Relaxed structures: P42/mnm SnO2(100) on P-6m2 GaSe(0001)

4 cells of SnO2(100) on 5 of GaSe(0001), with [001] along [1-100]; the film is strained by +1.6% and −1.1% in the plane and −0.2% along its normal. The learned potential PET-MAD placed the film on the substrate, for up to three pairs of terminations. DFT then relaxed up to 6 Å on each side of the interface, with the rest of the substrate held and the rest of the film rigid, and the same atoms of each slab alone.

The interface (40 Ga, 64 O, 40 Se and 32 Sn atoms), relaxed in r2SCAN+rVV10:
176
Lattice="0 6.5122 0 -9.3995 -3.2561 0 0 0 64" pbc="T T F"
Se -7.521 -2.167 6.95
Se -5.641 1.089 6.95
Se -1.881 1.089 6.95
Se -3.761 4.345 6.95
Se -0.001 4.345 6.95
Ga -7.522 0.003 8.112
Ga -3.762 0.003 8.112
Ga -0.002 0.003 8.112
Ga -5.642 3.259 8.112
Ga -1.882 3.259 8.112
Ga -9.399 -3.256 10.553
Ga -7.519 0 10.553
Ga -3.759 0 10.553
Ga -5.639 3.256 10.553
Ga -1.879 3.256 10.553
Se -7.52 -2.171 11.714
Se -5.64 1.085 11.714
Se -1.88 1.085 11.714
Se -3.76 4.341 11.714
Se 0 4.341 11.714
Se -7.52 0 14.981
Se -3.76 0 14.981
Se 0 0 14.981
Se -5.64 3.256 14.981
Se -1.88 3.256 14.981
Ga -5.64 -1.085 16.138
Ga -7.52 2.171 16.138
Ga -3.76 2.171 16.138
Ga 0 2.171 16.138
Ga -1.88 5.427 16.138
Ga -5.64 -1.085 18.569
Ga -7.52 2.171 18.569
Ga -3.76 2.171 18.569
Ga 0 2.171 18.569
Ga -1.88 5.427 18.569
Se -7.52 0 19.727
Se -3.76 0 19.727
Se 0 0 19.727
Se -5.64 3.256 19.727
Se -1.88 3.256 19.727
Se -7.52 -2.171 22.994
Se -5.64 1.085 22.994
Se -1.88 1.085 22.994
Se -3.76 4.341 22.994
Se 0 4.341 22.994
Ga -7.52 0 24.152
Ga -3.76 0 24.152
Ga 0 0 24.152
Ga -5.64 3.256 24.152
Ga -1.88 3.256 24.152
Ga -7.52 0 26.584
Ga -3.76 0 26.584
Ga 0 0 26.584
Ga -5.64 3.256 26.584
Ga -1.88 3.256 26.584
Se -7.52 -2.171 27.742
Se -5.64 1.085 27.742
Se -1.88 1.085 27.742
Se -3.76 4.341 27.742
Se 0 4.341 27.742
Se -7.52 0 31.009
Se -3.76 0 31.009
Se 0 0 31.009
Se -5.64 3.256 31.009
Se -1.88 3.256 31.009
Ga -5.639 -1.094 32.154
Ga -7.52 2.178 32.175
Ga -3.761 2.179 32.178
Ga -0.001 2.169 32.168
Ga -1.879 5.423 32.164
Ga -5.634 -1.11 34.581
Ga -7.522 2.183 34.618
Ga -3.763 2.172 34.626
Ga -0.001 2.151 34.607
Ga -1.874 5.424 34.597
Se -7.5 -0.004 35.706
Se -3.769 -0.008 35.714
Se -0.016 -0.003 35.774
Se -5.644 3.259 35.793
Se -1.863 3.258 35.762
O -8.071 -1.646 38.306
O -8.079 1.626 38.313
O -3.371 1.618 38.31
O -3.371 4.876 38.308
Sn -7.454 -0.01 39.316
Sn -2.751 -0.009 39.328
Sn -7.444 3.247 39.329
Sn -2.744 3.247 39.318
O -6.351 -1.634 40.174
O -6.349 1.616 40.172
O -1.649 1.617 40.174
O -1.65 4.878 40.175
O -8.778 -0.009 40.835
O -4.076 -0.009 40.843
O -8.773 3.247 40.846
O -4.076 3.247 40.836
Sn -5.033 -1.637 41.722
Sn -5.032 1.62 41.722
Sn -0.333 1.619 41.723
Sn -0.332 4.875 41.722
O -5.954 -0.009 42.628
O -1.256 -0.009 42.627
O -5.956 3.247 42.625
O -1.255 3.247 42.626
O -8.297 -1.637 43.173
O -8.297 1.618 43.173
O -3.598 1.619 43.173
O -3.598 4.874 43.173
Sn -7.387 -0.01 44.086
Sn -2.688 -0.01 44.086
Sn -7.387 3.246 44.086
Sn -2.688 3.246 44.086
O -6.497 -1.633 45.024
O -6.497 1.623 45.024
O -1.798 1.623 45.024
O -1.798 4.879 45.024
O -8.846 -0.005 45.521
O -4.146 -0.005 45.521
O -8.846 3.251 45.521
O -4.146 3.251 45.521
Sn -5.038 -1.638 46.458
Sn -5.038 1.618 46.458
Sn -0.338 1.618 46.458
Sn -0.338 4.874 46.458
O -5.93 -0.015 47.394
O -1.23 -0.014 47.394
O -5.93 3.242 47.394
O -1.23 3.242 47.394
O -8.28 -1.643 47.895
O -8.28 1.613 47.895
O -3.58 1.613 47.895
O -3.58 4.869 47.895
Sn -7.387 -0.01 48.83
Sn -2.688 -0.01 48.83
Sn -7.387 3.246 48.83
Sn -2.688 3.246 48.83
O -6.497 -1.633 49.768
O -6.497 1.623 49.768
O -1.798 1.623 49.768
O -1.798 4.879 49.768
O -8.846 -0.005 50.265
O -4.146 -0.005 50.265
O -8.846 3.251 50.265
O -4.146 3.251 50.265
Sn -5.038 -1.638 51.202
Sn -5.038 1.618 51.202
Sn -0.338 1.618 51.202
Sn -0.338 4.874 51.202
O -5.945 -0.01 52.115
O -1.245 -0.01 52.115
O -5.945 3.246 52.115
O -1.245 3.246 52.115
O -8.299 -1.637 52.657
O -8.299 1.62 52.657
O -3.599 1.62 52.657
O -3.599 4.876 52.657
Sn -7.381 -0.009 53.568
Sn -2.682 -0.009 53.568
Sn -7.381 3.247 53.568
Sn -2.682 3.247 53.568
O -6.432 -1.636 54.453
O -6.432 1.62 54.453
O -1.732 1.62 54.453
O -1.732 4.876 54.453
O -8.709 -0.008 55.104
O -4.009 -0.008 55.104
O -8.709 3.248 55.104
O -4.009 3.248 55.104
Sn -5.099 -1.637 55.973
Sn -5.099 1.62 55.973
Sn -0.399 1.62 55.973
Sn -0.399 4.876 55.973
O -5.692 -0.009 56.993
O -0.992 -0.009 56.993
O -5.692 3.247 56.993
O -0.992 3.247 56.993

The strained slab of P42/mnm SnO2(100) alone (64 O and 32 Sn atoms), relaxed in r2SCAN+rVV10:
96
Lattice="0 6.5122 0 -9.3995 -3.2561 0 0 0 32" pbc="T T F"
O -8.064 -1.635 6.66
O -8.064 1.621 6.66
O -3.364 1.621 6.66
O -3.364 4.878 6.66
Sn -7.461 -0.007 7.677
Sn -2.761 -0.007 7.677
Sn -7.461 3.249 7.677
Sn -2.761 3.25 7.677
O -6.364 -1.635 8.541
O -6.364 1.621 8.541
O -1.665 1.622 8.541
O -1.665 4.878 8.541
O -8.788 -0.007 9.193
O -4.089 -0.007 9.193
O -8.789 3.249 9.194
O -4.089 3.249 9.193
Sn -5.042 -1.635 10.079
Sn -5.042 1.622 10.079
Sn -0.343 1.621 10.079
Sn -0.343 4.877 10.079
O -5.96 -0.006 10.988
O -1.261 -0.007 10.988
O -5.96 3.25 10.988
O -1.261 3.249 10.988
O -8.305 -1.635 11.528
O -8.305 1.621 11.528
O -3.605 1.621 11.528
O -3.605 4.877 11.528
Sn -7.397 -0.008 12.442
Sn -2.697 -0.008 12.442
Sn -7.397 3.248 12.442
Sn -2.697 3.248 12.442
O -6.507 -1.631 13.38
O -6.507 1.625 13.38
O -1.807 1.625 13.38
O -1.807 4.881 13.38
O -8.856 -0.002 13.877
O -4.156 -0.002 13.877
O -8.856 3.254 13.877
O -4.156 3.254 13.877
Sn -5.047 -1.636 14.814
Sn -5.047 1.62 14.814
Sn -0.348 1.621 14.814
Sn -0.348 4.877 14.814
O -5.94 -0.012 15.75
O -1.24 -0.012 15.75
O -5.94 3.244 15.75
O -1.24 3.244 15.75
O -8.29 -1.641 16.251
O -8.29 1.616 16.251
O -3.59 1.616 16.251
O -3.59 4.872 16.251
Sn -7.397 -0.008 17.186
Sn -2.697 -0.008 17.186
Sn -7.397 3.248 17.186
Sn -2.697 3.248 17.186
O -6.507 -1.631 18.124
O -6.507 1.625 18.124
O -1.807 1.625 18.124
O -1.807 4.881 18.124
O -8.856 -0.002 18.622
O -4.156 -0.002 18.622
O -8.856 3.254 18.622
O -4.156 3.254 18.622
Sn -5.047 -1.636 19.558
Sn -5.047 1.62 19.558
Sn -0.348 1.621 19.558
Sn -0.348 4.877 19.558
O -5.954 -0.007 20.471
O -1.254 -0.007 20.471
O -5.954 3.249 20.471
O -1.254 3.249 20.471
O -8.309 -1.634 21.013
O -8.309 1.622 21.013
O -3.609 1.622 21.013
O -3.609 4.878 21.013
Sn -7.391 -0.007 21.924
Sn -2.691 -0.007 21.924
Sn -7.391 3.25 21.924
Sn -2.691 3.249 21.924
O -6.442 -1.634 22.809
O -6.442 1.622 22.809
O -1.742 1.622 22.809
O -1.742 4.878 22.809
O -8.718 -0.006 23.46
O -4.018 -0.006 23.46
O -8.718 3.25 23.46
O -4.018 3.251 23.46
Sn -5.108 -1.634 24.329
Sn -5.108 1.622 24.329
Sn -0.408 1.622 24.329
Sn -0.408 4.878 24.329
O -5.701 -0.007 25.349
O -1.002 -0.007 25.349
O -5.701 3.25 25.349
O -1.002 3.25 25.349

The interface (40 Ga, 64 O, 40 Se and 32 Sn atoms), relaxed in r2SCAN+rVV10:
176
Lattice="0 6.5122 0 -9.3995 -3.2561 0 0 0 64" pbc="T T F"
Se -7.521 0.003 6.95
Se -3.761 0.003 6.95
Se -0.001 0.003 6.95
Se -5.641 3.259 6.95
Se -1.881 3.259 6.95
Ga -5.642 -1.083 8.112
Ga -7.522 2.173 8.112
Ga -3.762 2.173 8.112
Ga -0.002 2.173 8.112
Ga -1.882 5.429 8.112
Ga -9.398 -1.086 10.553
Ga -5.639 -1.086 10.553
Ga -7.519 2.171 10.553
Ga -3.759 2.171 10.553
Ga -1.879 5.427 10.553
Se -7.52 0 11.714
Se -3.76 0 11.714
Se 0 0 11.714
Se -5.64 3.256 11.714
Se -1.88 3.256 11.714
Se -7.52 -2.171 14.981
Se -5.64 1.085 14.981
Se -1.88 1.085 14.981
Se -3.76 4.341 14.981
Se 0 4.341 14.981
Ga -7.52 0 16.139
Ga -3.76 0 16.139
Ga 0 0 16.139
Ga -5.64 3.256 16.139
Ga -1.88 3.256 16.139
Ga -7.52 0 18.571
Ga -3.76 0 18.571
Ga 0 0 18.571
Ga -5.64 3.256 18.571
Ga -1.88 3.256 18.571
Se -7.52 -2.171 19.729
Se -5.64 1.085 19.729
Se -1.88 1.085 19.729
Se -3.76 4.341 19.729
Se 0 4.341 19.729
Se -7.52 0 22.996
Se -3.76 0 22.996
Se 0 0 22.996
Se -5.64 3.256 22.996
Se -1.88 3.256 22.996
Ga -5.64 -1.085 24.153
Ga -7.52 2.171 24.153
Ga -3.76 2.171 24.153
Ga 0 2.171 24.153
Ga -1.88 5.427 24.153
Ga -5.64 -1.085 26.584
Ga -7.52 2.171 26.584
Ga -3.76 2.171 26.584
Ga 0 2.171 26.584
Ga -1.88 5.427 26.584
Se -7.52 0 27.742
Se -3.76 0 27.742
Se 0 0 27.742
Se -5.64 3.256 27.742
Se -1.88 3.256 27.742
Se -7.52 -2.171 31.009
Se -5.64 1.085 31.009
Se -1.88 1.085 31.009
Se -3.76 4.341 31.009
Se 0 4.341 31.009
Ga -7.521 0.008 32.179
Ga -3.761 -0.001 32.169
Ga -5.638 3.252 32.163
Ga -1.88 3.263 32.175
Ga 0 6.504 32.155
Ga -7.523 0.003 34.626
Ga -3.761 -0.019 34.608
Ga -9.395 3.231 34.581
Ga -5.635 3.253 34.596
Ga -1.882 3.268 34.618
Se -7.529 -2.179 35.713
Se -1.861 1.082 35.708
Se -5.624 1.088 35.765
Se -3.777 4.339 35.772
Se -0.006 4.344 35.794
O -7.166 -0.551 38.31
O -2.466 -0.559 38.306
O -7.166 2.706 38.307
O -2.474 2.713 38.312
Sn -6.546 -2.179 39.327
Sn -6.538 1.078 39.318
Sn -1.849 1.077 39.315
Sn -1.839 4.333 39.328
O -5.444 -0.553 40.174
O -5.445 2.708 40.174
O -0.744 2.703 40.171
O -0.746 5.965 40.173
O -7.871 -2.179 40.842
O -7.871 1.078 40.836
O -3.174 1.077 40.834
O -3.168 4.334 40.845
Sn -4.128 -0.551 41.722
Sn -8.828 -0.55 41.721
Sn -8.828 2.705 41.722
Sn -4.127 2.706 41.722
O -5.05 1.078 42.626
O -0.349 1.078 42.627
O -5.051 4.334 42.627
O -0.352 4.334 42.625
O -7.393 -0.551 43.172
O -2.693 -0.55 43.173
O -7.393 2.705 43.172
O -2.693 2.704 43.173
Sn -6.482 -2.18 44.085
Sn -6.482 1.076 44.085
Sn -1.783 1.076 44.085
Sn -1.783 4.333 44.085
O -5.593 -0.546 45.023
O -5.593 2.71 45.023
O -0.893 2.71 45.023
O -0.893 5.966 45.023
O -7.941 -2.174 45.521
O -7.941 1.082 45.521
O -3.242 1.082 45.521
O -3.242 4.338 45.521
Sn -8.833 -0.551 46.457
Sn -4.133 -0.551 46.457
Sn -8.833 2.705 46.457
Sn -4.133 2.705 46.457
O -5.025 1.072 47.393
O -0.326 1.072 47.393
O -5.025 4.328 47.393
O -0.326 4.328 47.393
O -7.375 -0.556 47.894
O -2.676 -0.556 47.894
O -7.375 2.7 47.894
O -2.676 2.7 47.894
Sn -6.482 -2.18 48.829
Sn -6.482 1.076 48.829
Sn -1.783 1.076 48.829
Sn -1.783 4.333 48.829
O -5.593 -0.546 49.767
O -5.593 2.71 49.767
O -0.893 2.71 49.767
O -0.893 5.966 49.767
O -7.941 -2.174 50.265
O -7.941 1.082 50.265
O -3.242 1.082 50.265
O -3.242 4.338 50.265
Sn -8.833 -0.551 51.201
Sn -4.133 -0.551 51.201
Sn -8.833 2.705 51.201
Sn -4.133 2.705 51.201
O -5.04 1.077 52.114
O -0.34 1.077 52.114
O -5.04 4.333 52.114
O -0.34 4.333 52.114
O -7.394 -0.55 52.657
O -2.695 -0.55 52.657
O -7.394 2.706 52.657
O -2.695 2.706 52.657
Sn -6.477 -2.178 53.568
Sn -6.477 1.078 53.568
Sn -1.777 1.078 53.568
Sn -1.777 4.334 53.568
O -5.527 -0.55 54.453
O -5.527 2.707 54.453
O -0.828 2.707 54.453
O -0.828 5.963 54.453
O -7.804 -2.177 55.103
O -7.804 1.079 55.103
O -3.104 1.079 55.103
O -3.104 4.335 55.103
Sn -8.893 -0.55 55.972
Sn -4.194 -0.55 55.972
Sn -8.893 2.706 55.972
Sn -4.194 2.706 55.972
O -4.787 1.078 56.992
O -0.087 1.078 56.992
O -4.787 4.334 56.992
O -0.087 4.334 56.992
